Relaxed structures from a DFT study of Ru(C6H6)(chd) adsorbed on Ru(10-15) precovered with 11.8 H per nm²

They can include metastable forms and reference structures, such as a clean host or a free molecule. Learned potentials proposed many of the starting structures, and made any amorphous part.

A slab (H20Ru100), relaxed in rev-vdW-DF2 with the first 50 atoms held:
120
Lattice="14.2115 0 0 -6.4626 11.9131 0 0 0 22.5" pbc="T T F"
Ru 7.378 0.919 6
Ru 6.086 3.301 6
Ru 4.793 5.684 6
Ru 3.501 8.067 6
Ru 2.208 10.449 6
Ru 0.273 0.148 6.134
Ru -1.02 2.53 6.134
Ru -2.312 4.913 6.134
Ru -3.605 7.296 6.134
Ru -4.897 9.678 6.134
Ru 4.793 1.058 6.804
Ru 3.501 3.441 6.804
Ru 2.208 5.824 6.804
Ru 0.916 8.206 6.804
Ru -0.377 10.589 6.804
Ru 11.899 0.287 6.937
Ru 10.607 2.67 6.937
Ru 9.314 5.053 6.937
Ru 8.022 7.435 6.937
Ru 6.729 9.818 6.937
Ru 2.208 1.198 7.607
Ru 0.916 3.581 7.607
Ru -0.377 5.963 7.607
Ru -1.669 8.346 7.607
Ru -2.962 10.729 7.607
Ru 9.314 0.427 7.741
Ru 8.022 2.81 7.741
Ru 6.729 5.192 7.741
Ru 5.437 7.575 7.741
Ru 4.144 9.957 7.741
Ru -0.377 1.338 8.411
Ru -1.669 3.72 8.411
Ru -2.962 6.103 8.411
Ru -4.254 8.485 8.411
Ru -5.547 10.868 8.411
Ru 6.729 0.567 8.544
Ru 5.437 2.949 8.544
Ru 4.144 5.332 8.544
Ru 2.852 7.714 8.544
Ru 1.559 10.097 8.544
Ru 11.25 1.477 9.214
Ru 9.957 3.86 9.214
Ru 8.665 6.242 9.214
Ru 7.372 8.625 9.214
Ru 6.08 11.008 9.214
Ru 4.144 0.706 9.348
Ru 2.852 3.089 9.348
Ru 1.559 5.471 9.348
Ru 0.267 7.854 9.348
Ru -1.026 10.237 9.348
Ru 8.664 1.61 10.017
Ru 7.367 4.009 10.016
Ru 6.08 6.377 10.026
Ru 4.783 8.766 10.028
Ru 3.499 11.149 10.027
Ru 1.561 0.853 10.115
Ru 0.271 3.227 10.115
Ru -1.021 5.611 10.122
Ru -2.319 7.992 10.116
Ru -3.61 10.376 10.124
Ru 6.068 1.753 10.761
Ru 4.777 4.13 10.764
Ru 3.482 6.513 10.764
Ru 2.189 8.897 10.764
Ru 0.898 11.286 10.772
Ru 13.153 0.969 10.94
Ru 10.581 5.732 10.95
Ru 9.28 8.13 10.946
Ru 11.873 3.361 10.954
Ru 7.996 10.502 10.958
Ru 3.475 1.88 11.622
Ru 2.182 4.271 11.629
Ru 0.902 6.658 11.624
Ru -0.392 9.017 11.617
Ru -1.699 11.438 11.613
Ru 10.587 1.12 11.722
Ru 9.272 3.489 11.703
Ru 8.009 5.875 11.727
Ru 6.69 8.258 11.743
Ru 5.416 10.657 11.723
Ru 0.852 2.006 12.331
Ru -0.376 4.393 12.344
Ru -1.712 6.802 12.346
Ru -4.293 11.606 12.345
Ru -2.964 9.138 12.366
Ru 7.977 1.229 12.508
Ru 6.661 3.631 12.503
Ru 5.349 5.965 12.521
Ru 4.05 8.38 12.52
Ru 2.791 10.769 12.509
H -1.386 10.003 13.01
Ru 10.05 6.995 13.149
H 9.595 0.596 13.25
Ru 12.646 2.211 13.15
Ru 11.299 4.587 13.201
H 5.641 7.684 13.209
Ru 8.753 9.382 13.203
H 4.426 10.095 13.239
Ru 7.453 11.786 13.152
Ru 5.449 1.421 13.299
Ru 4.116 3.792 13.285
H 7.009 5.344 13.25
Ru 2.846 6.167 13.287
Ru 1.572 8.548 13.29
Ru 0.29 10.933 13.301
H 9.754 3.745 13.411
H 7.234 8.584 13.431
H -1.372 5.41 13.67
H -3.939 10.205 13.685
H 7.053 2.292 13.798
H 12.876 0.821 14.288
H 11.688 3.241 14.314
H 10.368 5.628 14.319
H 9.091 8.023 14.317
H 7.82 10.417 14.315
H 4.554 2.48 14.441
H 5.934 0.132 14.457
H 3.373 4.921 14.475
H 2.121 7.307 14.476
H 0.96 9.763 14.483

A slab (H20Ru100), relaxed in rev-vdW-DF2 with the first 50 atoms held:
120
Lattice="14.2115 0 0 -6.4626 11.9131 0 0 0 22.5" pbc="T T F"
Ru 7.378 0.919 6
Ru 6.086 3.301 6
Ru 4.793 5.684 6
Ru 3.501 8.067 6
Ru 2.208 10.449 6
Ru 0.273 0.148 6.134
Ru -1.02 2.53 6.134
Ru -2.312 4.913 6.134
Ru -3.605 7.296 6.134
Ru -4.897 9.678 6.134
Ru 4.793 1.058 6.804
Ru 3.501 3.441 6.804
Ru 2.208 5.824 6.804
Ru 0.916 8.206 6.804
Ru -0.377 10.589 6.804
Ru 11.899 0.287 6.937
Ru 10.607 2.67 6.937
Ru 9.314 5.053 6.937
Ru 8.022 7.435 6.937
Ru 6.729 9.818 6.937
Ru 2.208 1.198 7.607
Ru 0.916 3.581 7.607
Ru -0.377 5.963 7.607
Ru -1.669 8.346 7.607
Ru -2.962 10.729 7.607
Ru 9.314 0.427 7.741
Ru 8.022 2.81 7.741
Ru 6.729 5.192 7.741
Ru 5.437 7.575 7.741
Ru 4.144 9.957 7.741
Ru -0.377 1.338 8.411
Ru -1.669 3.72 8.411
Ru -2.962 6.103 8.411
Ru -4.254 8.485 8.411
Ru -5.547 10.868 8.411
Ru 6.729 0.567 8.544
Ru 5.437 2.949 8.544
Ru 4.144 5.332 8.544
Ru 2.852 7.714 8.544
Ru 1.559 10.097 8.544
Ru 11.25 1.477 9.214
Ru 9.957 3.86 9.214
Ru 8.665 6.242 9.214
Ru 7.372 8.625 9.214
Ru 6.08 11.008 9.214
Ru 4.144 0.706 9.348
Ru 2.852 3.089 9.348
Ru 1.559 5.471 9.348
Ru 0.267 7.854 9.348
Ru -1.026 10.237 9.348
Ru 8.666 1.618 10.02
Ru 7.373 4 10.02
Ru 6.081 6.383 10.02
Ru 4.788 8.766 10.02
Ru 3.496 11.148 10.02
Ru 1.563 0.846 10.116
Ru 0.271 3.229 10.116
Ru -1.022 5.612 10.116
Ru -2.315 7.994 10.116
Ru -3.607 10.377 10.116
Ru 6.067 1.75 10.768
Ru 4.774 4.133 10.769
Ru 3.482 6.515 10.768
Ru 2.189 8.898 10.768
Ru 0.897 11.281 10.768
Ru 13.172 0.98 10.948
Ru 11.879 3.362 10.948
Ru 10.586 5.745 10.948
Ru 9.294 8.127 10.948
Ru 8.002 10.51 10.948
Ru 3.487 1.893 11.618
Ru 2.194 4.276 11.618
Ru 0.902 6.658 11.618
Ru -0.391 9.041 11.618
Ru -1.684 11.423 11.618
Ru 10.581 1.114 11.733
Ru 9.288 3.497 11.733
Ru 7.996 5.879 11.733
Ru 6.703 8.262 11.733
Ru 5.411 10.644 11.733
Ru 0.887 2.025 12.375
Ru -0.406 4.407 12.375
Ru -1.697 6.79 12.375
Ru -2.99 9.172 12.375
Ru -4.282 11.555 12.375
Ru 7.961 1.236 12.51
Ru 6.669 3.618 12.51
Ru 5.376 6.001 12.511
Ru 4.084 8.384 12.51
Ru 2.791 10.766 12.511
Ru 12.567 2.193 13.147
Ru 11.275 4.576 13.147
Ru 9.982 6.958 13.147
Ru 8.69 9.341 13.147
Ru 7.398 11.724 13.147
H 9.589 0.578 13.245
H 8.297 2.96 13.244
H 7.004 5.344 13.245
H 5.712 7.726 13.244
H 4.419 10.108 13.245
Ru 5.441 1.409 13.281
Ru 4.148 3.792 13.281
Ru 2.856 6.175 13.281
Ru 1.563 8.557 13.281
Ru 0.271 10.94 13.281
H 1.27 0.688 13.643
H -0.022 3.07 13.643
H -1.314 5.452 13.643
H -2.608 7.836 13.643
H -3.9 10.217 13.643
H 12.64 0.688 14.157
H 11.346 3.071 14.156
H 10.056 5.455 14.158
H 8.76 7.835 14.155
H 7.471 10.22 14.158
H 6.048 0.197 14.468
H 4.755 2.579 14.468
H 3.46 4.961 14.468
H 2.171 7.345 14.468
H 0.875 9.726 14.468

A slab (H20Ru100), relaxed in rev-vdW-DF2 with the first 50 atoms held:
120
Lattice="14.2115 0 0 -6.4626 11.9131 0 0 0 22.5" pbc="T T F"
Ru 7.378 0.919 6
Ru 6.086 3.301 6
Ru 4.793 5.684 6
Ru 3.501 8.067 6
Ru 2.208 10.449 6
Ru 0.273 0.148 6.134
Ru -1.02 2.53 6.134
Ru -2.312 4.913 6.134
Ru -3.605 7.296 6.134
Ru -4.897 9.678 6.134
Ru 4.793 1.058 6.804
Ru 3.501 3.441 6.804
Ru 2.208 5.824 6.804
Ru 0.916 8.206 6.804
Ru -0.377 10.589 6.804
Ru 11.899 0.287 6.937
Ru 10.607 2.67 6.937
Ru 9.314 5.053 6.937
Ru 8.022 7.435 6.937
Ru 6.729 9.818 6.937
Ru 2.208 1.198 7.607
Ru 0.916 3.581 7.607
Ru -0.377 5.963 7.607
Ru -1.669 8.346 7.607
Ru -2.962 10.729 7.607
Ru 9.314 0.427 7.741
Ru 8.022 2.81 7.741
Ru 6.729 5.192 7.741
Ru 5.437 7.575 7.741
Ru 4.144 9.957 7.741
Ru -0.377 1.338 8.411
Ru -1.669 3.72 8.411
Ru -2.962 6.103 8.411
Ru -4.254 8.485 8.411
Ru -5.547 10.868 8.411
Ru 6.729 0.567 8.544
Ru 5.437 2.949 8.544
Ru 4.144 5.332 8.544
Ru 2.852 7.714 8.544
Ru 1.559 10.097 8.544
Ru 11.25 1.477 9.214
Ru 9.957 3.86 9.214
Ru 8.665 6.242 9.214
Ru 7.372 8.625 9.214
Ru 6.08 11.008 9.214
Ru 4.144 0.706 9.348
Ru 2.852 3.089 9.348
Ru 1.559 5.471 9.348
Ru 0.267 7.854 9.348
Ru -1.026 10.237 9.348
Ru 8.665 1.612 10.016
Ru 7.365 4.007 10.016
Ru 6.082 6.376 10.027
Ru 4.782 8.766 10.028
Ru 3.499 11.149 10.027
Ru 1.561 0.851 10.115
Ru 0.272 3.226 10.115
Ru -1.026 5.609 10.123
Ru -2.316 7.989 10.116
Ru -3.607 10.379 10.122
Ru 6.067 1.752 10.761
Ru 4.777 4.13 10.765
Ru 3.483 6.513 10.765
Ru 2.19 8.898 10.77
Ru 0.898 11.285 10.767
Ru 13.154 0.967 10.94
Ru 10.579 5.731 10.943
Ru 11.871 3.36 10.953
Ru 9.282 8.13 10.953
Ru 7.998 10.503 10.959
Ru 3.471 1.881 11.621
Ru 2.184 4.274 11.629
Ru 0.908 6.637 11.618
Ru -0.413 9.057 11.621
Ru -1.687 11.422 11.618
Ru 10.582 1.117 11.722
Ru 9.27 3.488 11.704
Ru 8.01 5.873 11.727
Ru 6.693 8.26 11.742
Ru 5.421 10.658 11.722
Ru 0.851 2.008 12.331
Ru -0.38 4.373 12.347
Ru -2.97 9.152 12.343
Ru -4.275 11.599 12.342
Ru -1.721 6.813 12.37
Ru 7.965 1.224 12.508
Ru 6.659 3.628 12.506
Ru 5.349 5.966 12.521
Ru 4.064 8.386 12.517
Ru 2.79 10.771 12.51
H -0.135 7.682 13.002
Ru 12.64 2.205 13.15
H 9.593 0.599 13.249
Ru 11.294 4.578 13.197
H 7.008 5.344 13.249
Ru 10.047 7.001 13.15
H 5.651 7.682 13.209
Ru 8.763 9.382 13.207
H 4.426 10.1 13.239
Ru 7.461 11.787 13.153
Ru 5.438 1.407 13.293
Ru 4.117 3.79 13.286
Ru 2.861 6.166 13.292
Ru 1.581 8.569 13.299
Ru 0.271 10.935 13.291
H 9.747 3.739 13.413
H 7.244 8.58 13.428
H -1.388 5.404 13.669
H -3.925 10.216 13.682
H 7.041 2.283 13.801
H 12.88 0.815 14.29
H 11.674 3.231 14.311
H 10.359 5.626 14.31
H 9.096 8.028 14.327
H 7.835 10.423 14.319
H 5.836 0.084 14.44
H 4.539 2.464 14.432
H 3.381 4.918 14.482
H 2.24 7.379 14.477
H 0.964 9.776 14.484

A slab (H20Ru100), relaxed in rev-vdW-DF2 with the first 50 atoms held:
120
Lattice="14.2115 0 0 -6.4626 11.9131 0 0 0 22.5" pbc="T T F"
Ru 7.378 0.919 6
Ru 6.086 3.301 6
Ru 4.793 5.684 6
Ru 3.501 8.067 6
Ru 2.208 10.449 6
Ru 0.273 0.148 6.134
Ru -1.02 2.53 6.134
Ru -2.312 4.913 6.134
Ru -3.605 7.296 6.134
Ru -4.897 9.678 6.134
Ru 4.793 1.058 6.804
Ru 3.501 3.441 6.804
Ru 2.208 5.824 6.804
Ru 0.916 8.206 6.804
Ru -0.377 10.589 6.804
Ru 11.899 0.287 6.937
Ru 10.607 2.67 6.937
Ru 9.314 5.053 6.937
Ru 8.022 7.435 6.937
Ru 6.729 9.818 6.937
Ru 2.208 1.198 7.607
Ru 0.916 3.581 7.607
Ru -0.377 5.963 7.607
Ru -1.669 8.346 7.607
Ru -2.962 10.729 7.607
Ru 9.314 0.427 7.741
Ru 8.022 2.81 7.741
Ru 6.729 5.192 7.741
Ru 5.437 7.575 7.741
Ru 4.144 9.957 7.741
Ru -0.377 1.338 8.411
Ru -1.669 3.72 8.411
Ru -2.962 6.103 8.411
Ru -4.254 8.485 8.411
Ru -5.547 10.868 8.411
Ru 6.729 0.567 8.544
Ru 5.437 2.949 8.544
Ru 4.144 5.332 8.544
Ru 2.852 7.714 8.544
Ru 1.559 10.097 8.544
Ru 11.25 1.477 9.214
Ru 9.957 3.86 9.214
Ru 8.665 6.242 9.214
Ru 7.372 8.625 9.214
Ru 6.08 11.008 9.214
Ru 4.144 0.706 9.348
Ru 2.852 3.089 9.348
Ru 1.559 5.471 9.348
Ru 0.267 7.854 9.348
Ru -1.026 10.237 9.348
Ru 8.667 1.618 10.018
Ru 7.371 4.002 10.02
Ru 6.081 6.38 10.02
Ru 4.789 8.766 10.018
Ru 3.496 11.149 10.021
Ru 1.564 0.846 10.119
Ru 0.27 3.23 10.119
Ru -1.024 5.616 10.116
Ru -2.319 7.992 10.11
Ru -3.604 10.373 10.116
Ru 6.067 1.75 10.767
Ru 4.773 4.132 10.767
Ru 3.482 6.515 10.767
Ru 2.188 8.898 10.77
Ru 0.896 11.28 10.77
Ru 13.172 0.979 10.949
Ru 11.88 3.36 10.947
Ru 10.581 5.739 10.938
Ru 9.286 8.125 10.939
Ru 8 10.511 10.947
Ru 3.486 1.894 11.62
Ru 2.195 4.275 11.62
Ru 0.907 6.655 11.62
Ru -0.379 9.048 11.636
Ru -1.683 11.43 11.62
Ru 10.583 1.118 11.733
Ru 9.284 3.499 11.732
Ru 8.001 5.882 11.724
Ru 6.703 8.257 11.732
Ru 5.415 10.645 11.733
Ru 0.887 2.025 12.377
Ru -0.398 4.412 12.377
Ru -1.727 6.771 12.375
Ru -3.021 9.159 12.374
Ru -4.274 11.559 12.376
Ru 7.963 1.236 12.509
Ru 6.666 3.619 12.51
Ru 5.376 5.998 12.51
Ru 4.085 8.385 12.508
Ru 2.8 10.77 12.509
Ru 12.567 2.194 13.147
Ru 11.271 4.589 13.142
Ru 9.985 6.96 13.146
H -1.376 8.503 13.096
Ru 8.7 9.33 13.143
Ru 7.398 11.724 13.147
H 9.593 0.582 13.244
H 8.293 2.96 13.244
H 6.999 5.34 13.241
H 5.709 7.723 13.244
H 4.425 10.11 13.244
Ru 5.443 1.411 13.284
Ru 4.148 3.792 13.284
Ru 2.858 6.174 13.284
Ru 1.592 8.558 13.291
Ru 0.287 10.964 13.291
H 1.28 0.683 13.642
H -0.021 3.081 13.643
H -1.344 5.461 13.668
H -3.909 10.189 13.668
H 12.635 0.685 14.153
H 11.36 3.081 14.158
H 10.101 5.479 14.192
H 8.81 7.862 14.193
H 7.483 10.224 14.156
H 6.055 0.217 14.482
H 4.739 2.57 14.469
H 3.447 4.954 14.469
H 2.191 7.341 14.48
H 0.974 9.78 14.467

A slab (C12H34Ru101), relaxed in rev-vdW-DF2 with the first 50 atoms held:
147
Lattice="14.2115 0 0 -6.4626 11.9131 0 0 0 27.5" pbc="T T F"
Ru 7.378 0.919 6
Ru 6.086 3.301 6
Ru 4.793 5.684 6
Ru 3.501 8.067 6
Ru 2.208 10.449 6
Ru 0.273 0.148 6.134
Ru -1.02 2.53 6.134
Ru -2.312 4.913 6.134
Ru -3.605 7.296 6.134
Ru -4.897 9.678 6.134
Ru 4.793 1.058 6.803
Ru 3.501 3.441 6.803
Ru 2.208 5.824 6.803
Ru 0.916 8.206 6.803
Ru -0.377 10.589 6.803
Ru 11.899 0.287 6.937
Ru 10.607 2.67 6.937
Ru 9.314 5.053 6.937
Ru 8.022 7.435 6.937
Ru 6.729 9.818 6.937
Ru 2.208 1.198 7.607
Ru 0.916 3.581 7.607
Ru -0.377 5.963 7.607
Ru -1.669 8.346 7.607
Ru -2.962 10.729 7.607
Ru 9.314 0.427 7.741
Ru 8.022 2.81 7.741
Ru 6.729 5.192 7.741
Ru 5.437 7.575 7.741
Ru 4.144 9.957 7.741
Ru -0.377 1.338 8.41
Ru -1.669 3.72 8.41
Ru -2.962 6.103 8.41
Ru -4.254 8.485 8.41
Ru -5.547 10.868 8.41
Ru 6.729 0.567 8.544
Ru 5.437 2.949 8.544
Ru 4.144 5.332 8.544
Ru 2.852 7.714 8.544
Ru 1.559 10.097 8.544
Ru 11.25 1.477 9.214
Ru 9.957 3.86 9.214
Ru 8.665 6.242 9.214
Ru 7.372 8.625 9.214
Ru 6.08 11.008 9.214
Ru 4.144 0.706 9.348
Ru 2.852 3.089 9.348
Ru 1.559 5.471 9.348
Ru 0.267 7.854 9.348
Ru -1.026 10.237 9.348
Ru 8.659 1.612 10.03
Ru 7.372 4.001 10.018
Ru 6.079 6.375 10.006
Ru 4.784 8.765 10.002
Ru 3.487 11.146 10.022
Ru 1.567 0.837 10.122
Ru 0.276 3.224 10.12
Ru -1.017 5.608 10.107
Ru -2.306 8 10.127
Ru -3.611 10.386 10.124
Ru 6.074 1.753 10.782
Ru 4.77 4.132 10.807
Ru 3.493 6.519 10.766
Ru 2.196 8.9 10.752
Ru 0.896 11.282 10.789
Ru 9.297 8.115 10.925
Ru 7.997 10.51 10.907
Ru 13.175 0.97 10.956
Ru 11.885 3.356 10.978
Ru 10.592 5.75 10.977
Ru 3.447 1.878 11.62
Ru 2.164 4.275 11.595
Ru 0.893 6.668 11.601
Ru -0.387 9.045 11.607
Ru 10.583 1.099 11.748
Ru 9.285 3.49 11.743
Ru 8 5.904 11.744
Ru 6.701 8.273 11.704
Ru 5.425 10.637 11.717
Ru -1.696 11.409 11.658
Ru 0.886 2.021 12.326
Ru -0.375 4.44 12.346
Ru -1.624 6.786 12.345
Ru -2.988 9.206 12.386
Ru -4.278 11.523 12.36
Ru 7.939 1.2 12.522
Ru 6.684 3.62 12.521
Ru 5.379 6.043 12.525
Ru 4.103 8.417 12.494
Ru 2.759 10.731 12.519
Ru 8.641 9.318 13.09
Ru 7.448 11.734 13.148
H 9.504 0.512 13.244
Ru 12.628 2.24 13.157
H 8.253 2.923 13.227
Ru 11.354 4.616 13.212
H 6.979 5.326 13.197
Ru 10.063 6.97 13.155
H 5.72 7.761 13.236
Ru 5.466 1.399 13.277
Ru 4.129 3.83 13.312
Ru 2.832 6.223 13.271
Ru 1.585 8.482 13.256
H 4.384 10.1 13.252
Ru 0.217 10.94 13.319
H 11.195 1.299 13.437
H 9.847 3.808 13.433
H 3.634 2.067 13.471
H 2.39 4.366 13.497
H 8.492 6.345 13.467
H -2.595 7.796 13.613
H -0.037 3.043 13.665
H -1.306 5.448 13.69
H 5.684 3.218 14.035
H 4.391 5.475 14.088
H -2.556 9.65 14.063
H 0.429 9.371 14.21
H 11.686 3.245 14.335
H 10.377 5.647 14.336
Ru -2.441 11.324 14.425
H 2.17 7.356 14.529
C 0.955 0.176 15.062
C 7.718 9.428 15.075
H 5.742 10.37 15.138
C 6.814 10.557 15.072
H 1.322 1.199 15.193
H 7.297 8.432 15.245
C -5.076 9.63 15.163
H 6.015 1.541 15.277
C -4.51 11 15.308
C 7.312 11.872 15.296
H 0.492 11.072 15.407
C 5.348 0.695 15.58
H 13.109 0.772 15.599
H -4.471 8.812 15.567
C -0.594 11.266 15.602
H 3.574 1.835 16.011
H -1.259 9.247 15.997
C 4.061 0.866 16.166
C -1.515 10.301 16.152
H -4.182 11.107 16.348
C 3.832 0.193 17.509
C -2.205 10.624 17.461
H -3.072 9.957 17.591
H 2.785 0.303 17.83
H 4.428 0.744 18.258
H -1.52 10.382 18.293

A slab (C12H34Ru101), relaxed in rev-vdW-DF2 with the first 50 atoms held:
147
Lattice="14.2115 0 0 -6.4626 11.9131 0 0 0 27.5" pbc="T T F"
Ru 7.378 0.919 6
Ru 6.086 3.301 6
Ru 4.793 5.684 6
Ru 3.501 8.067 6
Ru 2.208 10.449 6
Ru 0.273 0.148 6.134
Ru -1.02 2.53 6.134
Ru -2.312 4.913 6.134
Ru -3.605 7.296 6.134
Ru -4.897 9.678 6.134
Ru 4.793 1.058 6.803
Ru 3.501 3.441 6.803
Ru 2.208 5.824 6.803
Ru 0.916 8.206 6.803
Ru -0.377 10.589 6.803
Ru 11.899 0.287 6.937
Ru 10.607 2.67 6.937
Ru 9.314 5.053 6.937
Ru 8.022 7.435 6.937
Ru 6.729 9.818 6.937
Ru 2.208 1.198 7.607
Ru 0.916 3.581 7.607
Ru -0.377 5.963 7.607
Ru -1.669 8.346 7.607
Ru -2.962 10.729 7.607
Ru 9.314 0.427 7.741
Ru 8.022 2.81 7.741
Ru 6.729 5.192 7.741
Ru 5.437 7.575 7.741
Ru 4.144 9.957 7.741
Ru -0.377 1.338 8.41
Ru -1.669 3.72 8.41
Ru -2.962 6.103 8.41
Ru -4.254 8.485 8.41
Ru -5.547 10.868 8.41
Ru 6.729 0.567 8.544
Ru 5.437 2.949 8.544
Ru 4.144 5.332 8.544
Ru 2.852 7.714 8.544
Ru 1.559 10.097 8.544
Ru 11.25 1.477 9.214
Ru 9.957 3.86 9.214
Ru 8.665 6.242 9.214
Ru 7.372 8.625 9.214
Ru 6.08 11.008 9.214
Ru 4.144 0.706 9.348
Ru 2.852 3.089 9.348
Ru 1.559 5.471 9.348
Ru 0.267 7.854 9.348
Ru -1.026 10.237 9.348
Ru 8.665 1.619 10.01
Ru 7.371 3.998 10.013
Ru 6.073 6.375 9.997
Ru 4.789 8.764 9.992
Ru 3.49 11.147 9.999
Ru 1.563 0.844 10.124
Ru 0.277 3.222 10.119
Ru -1.027 5.613 10.108
Ru -2.317 8.008 10.129
Ru -3.611 10.385 10.127
Ru 6.076 1.753 10.797
Ru 4.772 4.134 10.808
Ru 3.483 6.519 10.794
Ru 2.189 8.896 10.807
Ru 0.897 11.287 10.806
Ru 13.182 0.972 10.945
Ru 11.885 3.354 10.945
Ru 10.582 5.751 10.947
Ru 9.3 8.118 10.919
Ru 8 10.513 10.899
Ru 3.452 1.869 11.634
Ru 2.156 4.261 11.6
Ru 0.868 6.639 11.613
Ru -0.375 9.044 11.613
Ru 10.596 1.117 11.721
Ru 9.297 3.496 11.727
Ru 7.994 5.897 11.737
Ru 6.699 8.271 11.699
Ru 5.426 10.651 11.702
Ru -1.7 11.402 11.673
Ru 0.856 2.037 12.339
Ru -1.687 6.712 12.349
Ru -0.438 4.393 12.356
Ru -4.285 11.517 12.367
Ru 7.992 1.262 12.503
Ru 6.712 3.622 12.526
Ru 5.419 6.036 12.515
Ru 4.17 8.422 12.506
Ru -3.036 9.195 12.46
Ru 2.833 10.813 12.524
H -1.458 8.481 12.966
Ru 12.525 2.216 13.115
Ru 11.26 4.574 13.145
Ru 10.018 6.938 13.148
Ru 8.608 9.335 13.096
Ru 7.414 11.741 13.133
H 6.985 5.312 13.224
H 5.774 7.76 13.248
H 4.455 10.136 13.22
H 9.63 0.59 13.26
Ru 5.5 1.398 13.292
H 8.324 3.003 13.267
Ru 4.151 3.824 13.305
Ru 2.883 6.197 13.295
Ru 1.643 8.555 13.315
Ru 0.265 10.981 13.313
H 8.404 6.41 13.449
H 3.673 2.057 13.488
H 2.395 4.392 13.485
H 1.108 6.788 13.493
H -0.063 3.05 13.652
H -1.317 5.448 13.672
H 0.054 9.209 13.716
H -3.203 8.22 13.937
H 5.695 3.181 14.046
H 1.976 10.207 14.036
H 4.405 5.481 14.089
H 3.161 7.842 14.092
H 11.354 3.085 14.194
H 10.243 5.569 14.291
Ru -2.499 11.347 14.345
C 0.899 0.292 15.006
H 1.292 1.311 15.101
C 7.619 9.572 15.07
C 6.731 10.716 15.065
C -5.175 9.747 15.174
H 5.657 10.547 15.153
C 13.718 0.112 15.266
H 6.056 1.377 15.349
H 7.179 8.586 15.251
C -4.584 11.106 15.265
H 0.415 10.846 15.367
C -0.663 11.092 15.531
C 5.356 0.547 15.607
H 13.071 0.947 15.553
H -4.596 8.93 15.61
H -1.44 9.082 15.72
C -1.649 10.13 15.964
H 3.628 1.727 16.133
C 4.083 0.734 16.21
H -4.234 11.241 16.291
C -2.328 10.37 17.298
H -3.252 9.774 17.36
C -2.619 11.872 17.498
H 2.825 0.127 17.88
H -1.674 9.985 18.101
H 4.517 0.384 18.265
